Relaxed crystal structures

RbFeF4 (Pmmn), relaxed in r2SCAN+U:
{"group": "Pmmn", "origin": 2, "cell": {"a": 7.593, "b": 7.616, "c": 6.34}, "sites": [["Rb", "2a", 0.25, 0.25, 0.4564], ["Rb", "2b", 0.25, 0.75, 0.4861], ["Fe", "4c", 0, 0, 0], ["F", "4e", 0.25, 0.5524, 0.0549], ["F", "4f", 0.0475, 0.25, 0.0506], ["F", "8g", 0.0395, 0.0252, 0.7087]]}

FeF3 (P42/mnm), relaxed in r2SCAN+U:
{"group": "P4_2/mnm", "cell": {"a": 4.836, "c": 8.744}, "sites": [["Fe", "4e", 0, 0, 0.3239], ["F", "4f", 0.3231, 0.3231, 0], ["F", "8j", 0.2837, 0.2837, 0.316]]}

RbFe2F6 (Pnma), relaxed in r2SCAN+U:
{"group": "Pnma", "cell": {"a": 6.972, "b": 7.469, "c": 10.167}, "sites": [["Rb", "4c", 0.994, 0.25, 0.6214], ["Fe", "4c", 0.7995, 0.25, 0.2701], ["Fe", "4a", 0.5, 0, 0.5], ["F", "8d", 0.7429, 0.0644, 0.4225], ["F", "4c", 0.432, 0.25, 0.5344], ["F", "8d", 0.6212, 0.9905, 0.6698], ["F", "4c", 0.0691, 0.25, 0.3405]]}

FeF4 (I41/amd), relaxed in r2SCAN+U:
{"group": "I4_1/amd", "origin": 2, "cell": {"a": 7.314, "c": 10.391}, "sites": [["Fe", "8c", 0, 0, 0], ["F", "8e", 0, 0.25, 0.0614], ["F", "16g", 0.8148, 0.0648, 0.875], ["F", "8e", 0, 0.25, 0.3075]]}

FeF4 (I41/amd), relaxed in r2SCAN:
{"group": "I4_1/amd", "origin": 2, "cell": {"a": 7.298, "c": 10.369}, "sites": [["Fe", "8c", 0, 0, 0], ["F", "8e", 0, 0.25, 0.0614], ["F", "16g", 0.8149, 0.0649, 0.875], ["F", "8e", 0, 0.25, 0.3073]]}

FeF5 (I41md), relaxed in r2SCAN+U:
{"group": "I4_1md", "cell": {"a": 7.504, "c": 10.374}, "sites": [["Fe", "8b", 0, 0.2494, 0], ["F", "4a", 0, 0, 0.0603], ["F", "4a", 0, 0, 0.6914], ["F", "16c", 0.1784, 0.1797, 0.8745], ["F", "8b", 0, 0.1633, 0.3345], ["F", "8b", 0, 0.1839, 0.4683]]}

FeF4 (P21/c), relaxed in r2SCAN+U:
{"group": "P2_1/c", "cell": {"a": 5.39, "b": 4.899, "c": 5.343, "beta": 117.55}, "sites": [["Fe", "2a", 0, 0, 0], ["F", "4e", 0.1201, 0.2006, 0.3367], ["F", "4e", 0.3261, 0.6414, 0.6287]]}
